Relaxed structures: C2/m BaBiO3(111) on P21/c As2Se3(010)

2 cells of BaBiO3(111) on 2 of As2Se3(010), with [01-1] along [100]; the film is strained by −0.5% and −1.8% in the plane and +1.1% along its normal. The learned potential PET-MAD placed the film on the substrate, for up to three pairs of terminations. DFT then relaxed up to 6 Å on each side of the interface, with the rest of the substrate held and the rest of the film rigid, and the same atoms of each slab alone.

The interface (40 As, 32 Ba, 32 Bi, 96 O and 60 Se atoms), relaxed in r2SCAN+rVV10:
260
Lattice="8.6126 0 0 -0.1093 12.1222 0 0 0 64" pbc="T T F"
Se 2.314 10.37 7.704
Se 6.62 10.37 7.704
Se 2.379 4.961 7.859
Se 6.686 4.961 7.859
As 3.853 12.05 8.553
As 8.16 12.05 8.553
As 3.94 3.297 8.695
As 8.246 3.297 8.695
Se 0.331 7.639 8.753
Se 4.638 7.639 8.753
Se 2.532 1.573 9.692
Se 6.838 1.573 9.692
As 1.745 9.346 9.787
As 6.052 9.346 9.787
As 1.745 6.024 9.906
As 6.051 6.024 9.906
Se 0.171 11.004 10.611
Se 4.478 11.004 10.611
Se 0.216 4.325 10.788
Se 4.523 4.325 10.788
Se 4.123 7.921 12.688
Se 8.43 7.921 12.688
Se 4.177 1.185 12.973
Se 8.484 1.185 12.973
As 2.615 6.195 13.536
As 6.922 6.195 13.536
As 2.608 2.859 13.754
As 6.914 2.859 13.754
Se 1.806 10.65 13.8
Se 6.112 10.65 13.8
Se 4.013 4.589 14.761
Se 8.32 4.589 14.761
As 0.4 8.92 14.807
As 4.707 8.92 14.807
As 0.517 0.134 15.025
As 4.823 0.134 15.025
Se 1.97 7.246 15.588
Se 6.276 7.246 15.588
Se 2.025 1.86 15.873
Se 6.331 1.86 15.873
Se 2.172 10.262 17.679
Se 6.478 10.262 17.679
Se 2.227 4.877 17.964
Se 6.534 4.877 17.964
As 3.68 11.988 18.526
As 7.987 11.988 18.526
As 3.797 3.203 18.745
As 8.103 3.203 18.745
Se 0.184 7.533 18.791
Se 4.49 7.533 18.791
Se 2.392 1.472 19.752
Se 6.698 1.472 19.752
As 1.589 9.264 19.798
As 5.895 9.264 19.798
As 1.582 5.927 20.016
As 5.888 5.927 20.016
Se 0.02 10.938 20.579
Se 4.326 10.938 20.579
Se 0.074 4.201 20.864
Se 4.38 4.201 20.864
Se 4.123 7.921 22.67
Se 8.43 7.921 22.67
Se 4.177 1.185 22.955
Se 8.484 1.185 22.955
As 2.615 6.195 23.517
As 6.922 6.195 23.517
As 2.608 2.859 23.736
As 6.914 2.859 23.736
Se 1.806 10.65 23.782
Se 6.112 10.65 23.782
Se 4.013 4.589 24.742
Se 8.32 4.589 24.742
As 0.4 8.92 24.789
As 4.707 8.92 24.789
As 0.517 0.134 25.007
As 4.823 0.134 25.007
Se 1.97 7.246 25.57
Se 6.276 7.246 25.57
Se 2.025 1.86 25.855
Se 6.331 1.86 25.855
Se 6.309 10.65 27.617
Se 2.095 4.725 27.784
Se 2.565 10.304 27.866
Se 6.856 5.027 28.051
As 8.059 0.086 28.463
As 3.695 3.226 28.656
As 4.361 11.828 28.662
As 0.013 3.495 28.828
Se 0.369 7.779 29.32
Se 4.679 7.563 29.366
Se 6.86 1.619 29.831
Se 2.356 1.471 29.961
As 1.801 9.565 30.016
As 6.055 5.761 30.178
As 2.068 6.215 30.438
As 6.362 9.164 30.429
Se 0.075 11.197 30.574
Se 4.304 4.163 30.777
Se 4.628 11.029 30.899
Se 0.338 4.436 30.993
O 2.49 1.722 31.685
O 6.513 8.539 32.034
O 2.196 6.864 32.079
O 6.753 2.835 32.717
Ba 0.254 1.692 33.316
Ba 4.549 1.864 33.462
Bi 2.331 4.778 33.549
Ba 0.064 7.787 33.52
Bi 6.7 4.73 33.563
Ba 4.41 7.759 33.555
Bi 2.358 10.859 33.58
Bi 6.627 10.862 33.568
O 4.533 4.696 33.927
O 0.227 11.196 33.904
O 0.221 5.176 33.956
O 4.494 10.388 34
O 6.51 0.483 34.744
O 2.152 2.991 34.817
O 6.56 6.675 34.813
O 2.059 9.09 34.766
O 2.648 0.066 35.246
O 2.496 6.179 35.243
O 6.937 9.612 35.265
O 6.83 3.764 35.442
O 4.512 2.042 36.355
O 4.464 8.085 36.388
Bi 6.72 1.832 36.533
Bi 2.459 1.813 36.571
Ba 4.553 4.833 36.58
Ba 0.267 4.85 36.623
Bi 2.387 7.875 36.579
Bi 6.654 7.87 36.581
Ba 0.226 10.92 36.585
Ba 4.528 10.89 36.582
O 0.396 1.581 36.737
O 0.291 7.693 36.76
O 2.447 3.511 37.836
O 2.393 9.572 37.836
O 6.463 0.02 37.978
O 6.408 6.081 37.978
O 2.747 0.597 38.285
O 2.693 6.658 38.285
O 6.718 3.162 38.429
O 6.663 9.223 38.429
O 0.189 5.118 39.398
O 0.135 11.179 39.398
Ba 0.279 1.819 39.647
Ba 0.224 7.88 39.647
Ba 4.635 1.848 39.725
Bi 2.428 4.864 39.687
Bi 6.735 4.865 39.687
Ba 4.58 7.909 39.725
Bi 2.373 10.926 39.687
Bi 6.68 10.926 39.687
O 4.667 4.625 39.969
O 4.612 10.686 39.969
O 6.811 0.502 40.949
O 6.757 6.563 40.949
O 2.16 3.072 41.091
O 2.105 9.134 41.091
O 7.057 3.649 41.398
O 7.002 9.71 41.398
O 2.469 0.153 41.542
O 2.414 6.214 41.542
O 4.553 2.109 42.51
O 4.498 8.17 42.51
Bi 2.486 1.856 42.799
Bi 6.792 1.856 42.8
Ba 0.332 4.901 42.838
Ba 4.588 4.872 42.76
Bi 2.432 7.917 42.799
Bi 6.737 7.917 42.8
Ba 4.533 10.933 42.76
Ba 0.277 10.962 42.838
O 0.419 1.616 43.081
O 0.364 7.677 43.081
O 2.508 3.554 44.061
O 2.453 9.616 44.061
O 6.524 0.064 44.203
O 6.469 6.125 44.203
O 2.808 0.64 44.51
O 2.754 6.701 44.51
O 6.778 3.205 44.654
O 6.724 9.266 44.654
O 0.25 5.161 45.623
O 0.195 11.222 45.623
Ba 0.339 1.863 45.872
Bi 2.489 4.908 45.912
Bi 6.796 4.908 45.912
Ba 0.285 7.924 45.872
Bi 2.434 10.969 45.912
Bi 6.741 10.97 45.912
Ba 4.696 1.892 45.95
Ba 4.641 7.953 45.95
O 4.728 4.668 46.194
O 4.673 10.729 46.194
O 6.872 0.546 47.174
O 6.817 6.607 47.174
O 2.221 3.116 47.316
O 2.166 9.177 47.316
O 7.118 3.692 47.622
O 7.063 9.754 47.622
O 2.53 0.196 47.767
O 2.475 6.257 47.767
O 4.614 2.152 48.735
O 4.559 8.213 48.735
Bi 2.547 1.899 49.024
Bi 6.853 1.899 49.025
Ba 4.649 4.915 48.985
Bi 2.493 7.961 49.024
Bi 6.798 7.96 49.025
Ba 4.594 10.976 48.985
Ba 0.393 4.944 49.063
Ba 0.338 11.005 49.063
O 0.479 1.66 49.306
O 0.425 7.721 49.306
O 2.569 3.598 50.286
O 2.514 9.659 50.286
O 6.585 0.107 50.428
O 6.53 6.168 50.428
O 2.869 0.683 50.735
O 2.814 6.745 50.735
O 6.839 3.248 50.879
O 6.785 9.309 50.879
O 0.303 5.163 51.855
O 0.248 11.224 51.855
Ba 0.317 1.911 52.093
Ba 4.816 1.908 52.133
Bi 2.552 4.934 52.12
Ba 0.263 7.972 52.093
Ba 4.761 7.969 52.133
Bi 2.497 10.995 52.12
Bi 6.853 4.941 52.155
Bi 6.799 11.002 52.155
O 4.776 4.779 52.372
O 4.721 10.84 52.372
O 2.446 2.913 53.288
O 2.391 8.974 53.288
O 6.901 0.676 53.376
O 6.846 6.737 53.376
O 7.125 3.67 53.755
O 7.07 9.731 53.755
O 2.536 6.004 54.224
O 2.482 12.065 54.224
O 4.665 1.777 54.982
O 4.61 7.838 54.982
Bi 2.574 1.873 55.062
Bi 2.52 7.934 55.062
O 0.521 1.59 55.24
Ba 4.753 4.683 55.18
O 0.467 7.651 55.24
Ba 4.698 10.744 55.18
Ba 0.394 4.727 55.337
Ba 0.339 10.788 55.337
Bi 6.9 1.541 55.376
Bi 6.846 7.603 55.376
O 6.808 5.747 56.218
O 6.754 11.808 56.218
O 2.595 3.487 56.276
O 2.541 9.548 56.276

The strained slab of C2/m BaBiO3(111) alone (32 Ba, 32 Bi and 96 O atoms), relaxed in r2SCAN+rVV10:
160
Lattice="8.6126 0 0 -0.1093 12.1222 0 0 0 38.4" pbc="T T F"
O 2.484 1.041 7.347
O 6.717 3.317 7.291
O 2.429 7.102 7.347
O 6.662 9.378 7.291
Bi 2.402 5.236 8.168
Bi 2.347 11.297 8.168
Ba 0.299 2.061 8.276
Ba 0.244 8.122 8.276
Ba 4.54 2.106 8.399
O 0.178 5.189 8.419
Ba 4.486 8.167 8.399
O 0.124 11.25 8.419
Bi 6.726 4.918 8.503
Bi 6.671 10.979 8.503
O 4.634 5.01 8.617
O 4.58 11.071 8.617
O 6.75 0.781 9.311
O 6.695 6.843 9.311
O 2.208 3.128 9.806
O 2.153 9.189 9.806
O 2.456 0.06 10.16
O 2.402 6.121 10.16
O 6.844 3.855 10.271
O 6.79 9.916 10.271
O 4.536 1.994 11.196
O 4.481 8.056 11.196
Bi 2.451 1.845 11.406
Bi 6.745 1.859 11.445
Ba 4.482 4.88 11.416
Bi 2.396 7.906 11.406
Bi 6.691 7.921 11.445
Ba 4.427 10.941 11.416
Ba 0.373 4.883 11.454
Ba 0.319 10.944 11.454
O 0.383 1.627 11.682
O 0.328 7.689 11.682
O 2.463 3.532 12.68
O 2.408 9.593 12.68
O 6.479 0.041 12.821
O 6.424 6.103 12.821
O 2.763 0.618 13.128
O 2.708 6.679 13.128
O 6.733 3.183 13.272
O 6.679 9.244 13.272
O 0.205 5.139 14.241
O 0.15 11.2 14.241
Ba 0.294 1.84 14.491
Bi 2.443 4.886 14.53
Bi 6.75 4.886 14.53
Ba 0.239 7.902 14.491
Bi 2.389 10.947 14.53
Bi 6.696 10.947 14.53
Ba 4.651 1.869 14.568
Ba 4.596 7.931 14.568
O 4.683 4.646 14.812
O 4.628 10.707 14.812
O 6.827 0.523 15.792
O 6.772 6.584 15.792
O 2.175 3.094 15.934
O 2.121 9.155 15.934
O 7.072 3.67 16.241
O 7.018 9.731 16.241
O 2.485 0.174 16.385
O 2.43 6.235 16.385
O 4.569 2.13 17.353
O 4.514 8.191 17.353
Bi 2.502 1.877 17.643
Bi 6.807 1.877 17.643
Ba 4.603 4.893 17.603
Bi 2.447 7.938 17.643
Bi 6.753 7.938 17.643
Ba 4.549 10.954 17.603
Ba 0.347 4.922 17.681
Ba 0.293 10.983 17.681
O 0.434 1.637 17.924
O 0.379 7.699 17.924
O 2.524 3.576 18.904
O 2.469 9.637 18.904
O 6.539 0.085 19.046
O 6.485 6.146 19.046
O 2.824 0.661 19.353
O 2.769 6.722 19.353
O 6.794 3.226 19.497
O 6.739 9.287 19.497
O 0.265 5.182 20.466
O 0.211 11.243 20.466
Ba 0.355 1.884 20.715
Ba 0.3 7.945 20.715
Ba 4.712 1.913 20.793
Bi 2.504 4.929 20.755
Bi 6.811 4.93 20.755
Ba 4.657 7.974 20.793
Bi 2.449 10.99 20.755
Bi 6.757 10.991 20.755
O 4.743 4.69 21.037
O 4.689 10.751 21.037
O 6.888 0.567 22.017
O 6.833 6.628 22.017
O 2.236 3.137 22.159
O 2.182 9.198 22.159
O 7.133 3.714 22.466
O 7.079 9.775 22.466
O 2.546 0.217 22.61
O 2.491 6.278 22.61
O 4.63 2.173 23.578
O 4.575 8.234 23.578
Ba 4.664 4.936 23.828
Ba 4.61 10.997 23.828
Bi 2.563 1.921 23.867
Bi 6.868 1.92 23.868
Ba 0.408 4.965 23.906
Bi 2.508 7.982 23.867
Bi 6.813 7.981 23.868
Ba 0.354 11.026 23.906
O 0.495 1.681 24.149
O 0.44 7.742 24.149
O 2.584 3.619 25.129
O 2.53 9.68 25.129
O 6.6 0.128 25.271
O 6.546 6.189 25.271
O 2.885 0.705 25.578
O 2.83 6.766 25.578
O 6.855 3.269 25.722
O 6.8 9.331 25.722
O 0.318 5.184 26.698
O 0.264 11.245 26.698
Ba 0.333 1.932 26.936
Ba 0.278 7.993 26.936
Ba 4.831 1.929 26.977
Bi 2.567 4.955 26.963
Bi 6.869 4.962 26.998
Ba 4.776 7.99 26.977
Bi 2.513 11.016 26.963
Bi 6.814 11.023 26.998
O 4.791 4.801 27.215
O 4.737 10.862 27.215
O 2.461 2.934 28.131
O 2.407 8.995 28.131
O 6.916 0.697 28.219
O 6.861 6.758 28.219
O 7.141 3.691 28.598
O 7.086 9.752 28.598
O 2.552 6.025 29.067
O 2.497 12.086 29.067
O 4.68 1.798 29.825
O 4.626 7.859 29.825
Bi 2.59 1.894 29.905
Bi 2.535 7.955 29.905
Ba 4.768 4.704 30.023
Ba 4.714 10.765 30.023
O 0.537 1.611 30.083
O 0.482 7.673 30.083
Bi 6.916 1.563 30.219
Ba 0.409 4.748 30.181
Bi 6.861 7.624 30.219
Ba 0.354 10.81 30.181
O 2.611 3.508 31.119
O 6.824 5.768 31.061
O 2.556 9.569 31.119
O 6.769 11.829 31.061

The interface (40 As, 32 Ba, 32 Bi, 96 O and 60 Se atoms), relaxed in r2SCAN+rVV10:
260
Lattice="8.6126 0 0 -0.1093 12.1222 0 0 0 64" pbc="T T F"
Se 2.314 10.37 7.481
Se 6.62 10.37 7.481
Se 2.379 4.961 7.636
Se 6.686 4.961 7.636
As 3.853 12.05 8.33
As 8.16 12.05 8.33
As 3.94 3.297 8.472
As 8.246 3.297 8.472
Se 0.331 7.639 8.529
Se 4.638 7.639 8.529
Se 2.532 1.573 9.469
Se 6.838 1.573 9.469
As 1.745 9.346 9.564
As 6.052 9.346 9.564
As 1.745 6.024 9.682
As 6.051 6.024 9.682
Se 0.171 11.004 10.388
Se 4.478 11.004 10.388
Se 0.216 4.325 10.565
Se 4.523 4.325 10.565
Se 4.123 7.921 12.465
Se 8.43 7.921 12.465
Se 4.177 1.185 12.749
Se 8.484 1.185 12.749
As 2.615 6.195 13.312
As 6.922 6.195 13.312
As 2.608 2.859 13.53
As 6.914 2.859 13.53
Se 1.806 10.65 13.577
Se 6.112 10.65 13.577
Se 4.013 4.589 14.537
Se 8.32 4.589 14.537
As 0.4 8.92 14.584
As 4.707 8.92 14.584
As 0.517 0.134 14.802
As 4.823 0.134 14.802
Se 1.97 7.246 15.364
Se 6.276 7.246 15.364
Se 2.025 1.86 15.649
Se 6.331 1.86 15.649
Se 2.172 10.262 17.456
Se 6.478 10.262 17.456
Se 2.227 4.877 17.74
Se 6.534 4.877 17.74
As 3.68 11.988 18.303
As 7.987 11.988 18.303
As 3.797 3.203 18.521
As 8.103 3.203 18.521
Se 0.184 7.533 18.568
Se 4.49 7.533 18.568
Se 2.392 1.472 19.528
Se 6.698 1.472 19.528
As 1.589 9.264 19.575
As 5.895 9.264 19.575
As 1.582 5.927 19.793
As 5.888 5.927 19.793
Se 0.02 10.938 20.355
Se 4.326 10.938 20.355
Se 0.074 4.201 20.64
Se 4.38 4.201 20.64
Se 4.123 7.921 22.447
Se 8.43 7.921 22.447
Se 4.177 1.185 22.731
Se 8.484 1.185 22.731
As 2.615 6.195 23.294
As 6.922 6.195 23.294
As 2.608 2.859 23.512
As 6.914 2.859 23.512
Se 1.806 10.65 23.559
Se 6.112 10.65 23.559
Se 4.013 4.589 24.519
Se 8.32 4.589 24.519
As 0.4 8.92 24.566
As 4.707 8.92 24.566
As 0.517 0.134 24.784
As 4.823 0.134 24.784
Se 1.97 7.246 25.346
Se 6.276 7.246 25.346
Se 2.025 1.86 25.631
Se 6.331 1.86 25.631
Se 5.979 10.381 27.516
Se 6.043 4.881 27.681
Se 1.922 10.156 27.678
Se 2.03 5.082 28.018
As 7.532 11.96 28.206
As 7.6 3.3 28.289
As 3.482 11.904 28.449
As 3.553 3.232 28.475
Se 8.312 7.569 28.986
Se 6.312 1.515 29.415
Se 2.106 1.523 29.554
As 1.204 9.354 29.824
Se 4.115 7.603 29.885
As 1.095 5.875 30.103
As 5.711 9.447 30.347
As 5.879 5.949 30.355
Se 8.298 11.1 30.465
Se 8.241 4.019 30.604
Se 3.943 4.29 30.678
Se 3.896 11.115 30.663
O 4.679 3.11 31.698
O 5.968 9.076 32.117
O 5.994 6.193 32.18
O 6.313 0.134 32.742
Ba 4.056 1.198 33.316
Ba 3.988 7.497 33.404
Ba 8.248 1.522 33.458
Bi 6.005 4.343 33.526
Ba 7.972 7.378 33.537
Bi 1.721 10.367 33.498
Bi 1.864 4.425 33.551
Bi 6.085 10.5 33.711
O 3.989 10.548 33.835
O 8.133 10.117 33.939
O 8.344 4.229 33.956
O 4.006 4.947 34.055
O 1.756 0.147 34.292
O 1.655 6.372 34.344
O 5.828 2.462 34.918
O 5.875 8.647 34.89
O 2.061 3.202 35.307
O 6.346 5.73 35.267
O 1.893 9.293 35.309
O 6.1 11.517 35.582
O 8.243 1.472 36.273
O 8.219 7.585 36.379
Bi 1.793 7.361 36.511
Bi 1.871 1.335 36.556
Bi 6.176 1.27 36.606
Ba 4.074 4.334 36.629
Ba 8.278 4.297 36.572
Bi 6.15 7.353 36.609
Ba 3.942 10.35 36.673
Ba 8.244 10.349 36.663
O 4.081 7.191 36.775
O 4.104 1.056 36.88
O 6.208 2.972 37.848
O 6.154 9.033 37.848
O 1.557 5.543 37.99
O 1.502 11.604 37.99
O 6.508 0.058 38.297
O 6.454 6.119 38.297
O 1.866 2.623 38.441
O 1.812 8.684 38.441
O 3.95 4.579 39.409
O 3.896 10.64 39.409
Ba 4.04 1.28 39.659
Ba 8.396 1.31 39.737
Bi 1.883 4.326 39.699
Bi 6.189 4.326 39.699
Ba 3.985 7.341 39.659
Ba 8.342 7.371 39.737
Bi 1.829 10.387 39.699
Bi 6.134 10.387 39.699
O 8.428 4.086 39.98
O 8.374 10.147 39.98
O 1.905 6.024 40.96
O 1.851 12.086 40.96
O 5.921 2.534 41.102
O 5.866 8.595 41.102
O 2.205 3.11 41.409
O 2.151 9.171 41.409
O 6.176 5.675 41.553
O 6.121 11.736 41.553
O 8.314 1.57 42.522
O 8.26 7.631 42.522
Bi 1.94 1.317 42.811
Bi 6.248 1.317 42.811
Ba 8.349 4.333 42.771
Ba 4.093 4.362 42.849
Bi 1.886 7.378 42.811
Bi 6.193 7.378 42.811
Ba 4.038 10.423 42.849
Ba 8.294 10.394 42.771
O 4.18 1.077 43.093
O 4.125 7.138 43.093
O 6.269 3.016 44.073
O 6.215 9.077 44.073
O 1.618 5.586 44.215
O 1.563 11.647 44.215
O 6.569 0.101 44.521
O 6.515 6.162 44.521
O 1.927 2.666 44.666
O 1.872 8.727 44.666
O 4.011 4.622 45.634
O 3.956 10.683 45.634
Ba 4.101 1.324 45.884
Bi 1.944 4.37 45.923
Bi 6.25 4.369 45.924
Ba 4.046 7.385 45.884
Bi 1.89 10.431 45.923
Bi 6.195 10.43 45.924
Ba 8.457 1.353 45.962
Ba 8.402 7.414 45.962
O 8.489 4.13 46.205
O 8.434 10.191 46.205
O 2.021 0.007 47.185
O 1.966 6.068 47.185
O 5.982 2.577 47.327
O 5.927 8.638 47.327
O 2.266 3.153 47.634
O 2.212 9.215 47.634
O 6.236 5.718 47.778
O 6.182 11.779 47.778
O 8.375 1.613 48.747
O 8.32 7.674 48.747
Bi 2.001 1.36 49.036
Bi 6.308 1.361 49.036
Ba 8.41 4.376 48.996
Bi 1.947 7.421 49.036
Bi 6.254 7.422 49.036
Ba 8.355 10.437 48.996
Ba 4.154 4.405 49.074
Ba 4.099 10.466 49.074
O 4.241 1.121 49.318
O 4.186 7.182 49.318
O 6.33 3.059 50.298
O 6.275 9.12 50.298
O 1.679 5.629 50.44
O 1.624 11.69 50.44
O 6.63 0.145 50.746
O 6.575 6.206 50.746
O 1.988 2.709 50.891
O 1.933 8.771 50.891
O 4.069 4.586 51.916
O 4.014 10.647 51.916
Ba 4.124 1.379 52.138
Ba 8.559 1.379 52.141
Bi 1.999 4.402 52.123
Ba 4.07 7.44 52.138
Ba 8.505 7.44 52.141
Bi 1.944 10.463 52.123
Bi 6.33 4.374 52.21
Bi 6.276 10.435 52.21
O 8.545 4.238 52.396
O 8.49 10.299 52.396
O 2.039 0.057 53.376
O 6.256 2.389 53.396
O 1.985 6.119 53.376
O 6.201 8.45 53.396
O 2.279 3.072 53.728
O 2.224 9.133 53.728
O 6.343 5.458 54.411
O 6.288 11.519 54.411
O 8.594 1.47 54.828
O 8.539 7.531 54.828
O 4.138 1.197 54.961
O 4.083 7.258 54.961
Bi 2.05 1.33 55.247
Bi 6.349 1.317 55.197
Ba 0.14 4.279 55.24
Bi 1.996 7.391 55.247
Bi 6.295 7.378 55.197
Ba 0.085 10.34 55.24
Ba 3.898 4.372 55.378
Ba 3.844 10.433 55.378
O 1.934 5.683 56.294
O 1.879 11.744 56.294
O 2.056 2.904 56.48
O 2.001 8.965 56.48

The strained slab of C2/m BaBiO3(111) alone (32 Ba, 32 Bi and 96 O atoms), relaxed in r2SCAN+rVV10:
160
Lattice="8.6126 0 0 -0.1093 12.1222 0 0 0 38.4" pbc="T T F"
O 6.12 2.79 7.077
O 6.065 8.851 7.078
O 6.235 0.019 7.276
O 6.175 6.08 7.275
Ba 4.274 1.315 8.248
Ba 4.218 7.377 8.246
Bi 6.125 4.361 8.296
Bi 6.072 10.422 8.297
Ba 8.048 1.399 8.366
Bi 1.829 4.369 8.369
Ba 7.992 7.457 8.366
Bi 1.775 10.43 8.37
O 4.038 4.498 8.633
O 3.985 10.564 8.633
O 8.2 4.265 8.732
O 8.147 10.319 8.734
O 1.837 0.228 9.129
O 1.783 6.289 9.128
O 5.948 2.659 9.849
O 5.889 8.721 9.85
O 1.911 3.305 10.169
O 6.137 5.681 10.172
O 1.86 9.366 10.17
O 6.086 11.742 10.173
O 8.258 1.459 11.19
O 8.203 7.519 11.188
Bi 1.85 1.343 11.38
Ba 4.062 4.341 11.423
Ba 8.22 4.337 11.415
Bi 1.795 7.404 11.38
Ba 4.009 10.403 11.423
Ba 8.166 10.397 11.416
Bi 6.184 1.307 11.452
Bi 6.129 7.368 11.452
O 4.109 1.133 11.638
O 4.053 7.194 11.641
O 6.191 2.993 12.681
O 6.137 9.054 12.681
O 1.54 5.563 12.823
O 1.485 11.624 12.823
O 6.491 0.079 13.13
O 6.437 6.14 13.13
O 1.849 2.643 13.274
O 1.794 8.705 13.274
O 3.933 4.599 14.242
O 3.878 10.661 14.242
Ba 4.023 1.301 14.492
Bi 1.866 4.347 14.531
Bi 6.172 4.346 14.532
Ba 3.968 7.362 14.492
Bi 1.812 10.408 14.531
Bi 6.117 10.408 14.532
Ba 8.379 1.33 14.57
Ba 8.325 7.391 14.57
O 8.411 4.107 14.813
O 8.357 10.168 14.813
O 1.888 6.045 15.793
O 1.833 12.106 15.793
O 5.904 2.554 15.935
O 5.849 8.616 15.935
O 2.188 3.131 16.242
O 2.134 9.192 16.242
O 6.159 5.696 16.386
O 6.104 11.757 16.386
O 8.297 1.591 17.355
O 8.242 7.652 17.355
Bi 1.923 1.338 17.644
Bi 6.231 1.338 17.644
Ba 8.332 4.353 17.604
Bi 1.869 7.399 17.644
Bi 6.176 7.399 17.644
Ba 8.277 10.415 17.604
Ba 4.076 4.383 17.682
Ba 4.021 10.444 17.682
O 4.163 1.098 17.926
O 4.108 7.159 17.926
O 6.252 3.036 18.906
O 6.197 9.098 18.906
O 1.601 5.607 19.048
O 1.546 11.668 19.048
O 6.552 0.122 19.355
O 6.498 6.183 19.355
O 1.91 2.687 19.499
O 1.855 8.748 19.499
O 3.994 4.643 20.467
O 3.939 10.704 20.467
Ba 4.083 1.345 20.717
Ba 4.029 7.406 20.717
Ba 8.44 1.374 20.795
Bi 1.927 4.39 20.756
Bi 6.233 4.39 20.757
Ba 8.385 7.435 20.795
Bi 1.873 10.451 20.756
Bi 6.178 10.451 20.757
O 8.472 4.15 21.038
O 8.417 10.211 21.038
O 2.003 0.027 22.018
O 1.949 6.089 22.018
O 5.965 2.598 22.16
O 5.91 8.659 22.16
O 2.249 3.174 22.467
O 2.194 9.235 22.467
O 6.219 5.739 22.611
O 6.165 11.8 22.611
O 8.358 1.634 23.58
O 8.303 7.695 23.58
Ba 8.393 4.397 23.829
Ba 8.338 10.458 23.829
Bi 1.984 1.381 23.869
Bi 6.291 1.381 23.869
Ba 4.137 4.426 23.907
Bi 1.929 7.442 23.869
Bi 6.237 7.442 23.869
Ba 4.082 10.487 23.907
O 4.223 1.141 24.151
O 4.169 7.203 24.151
O 6.313 3.08 25.131
O 6.258 9.141 25.131
O 1.661 5.65 25.273
O 1.607 11.711 25.273
O 6.613 0.166 25.579
O 6.558 6.227 25.579
O 1.971 2.73 25.724
O 1.916 8.791 25.724
O 4.052 4.607 26.749
O 3.997 10.668 26.749
Ba 4.107 1.4 26.971
Ba 8.542 1.4 26.974
Bi 1.981 4.423 26.956
Bi 6.313 4.395 27.043
Ba 4.053 7.461 26.971
Ba 8.488 7.461 26.974
Bi 1.927 10.484 26.956
Bi 6.259 10.456 27.043
O 8.528 4.258 27.229
O 8.473 10.319 27.229
O 2.022 0.078 28.209
O 6.239 2.409 28.229
O 1.967 6.139 28.209
O 6.184 8.471 28.229
O 2.262 3.093 28.561
O 2.207 9.154 28.561
O 6.326 5.479 29.244
O 6.271 11.54 29.244
O 8.577 1.49 29.661
O 8.522 7.551 29.661
O 4.12 1.218 29.794
O 4.066 7.279 29.794
Bi 6.332 1.338 30.03
Bi 6.278 7.399 30.03
Bi 2.033 1.351 30.08
Ba 0.123 4.299 30.073
Bi 1.978 7.412 30.08
Ba 0.068 10.361 30.073
Ba 3.881 4.392 30.211
Ba 3.827 10.453 30.211
O 1.917 5.704 31.127
O 1.862 11.765 31.127
O 2.038 2.924 31.313
O 1.984 8.985 31.313
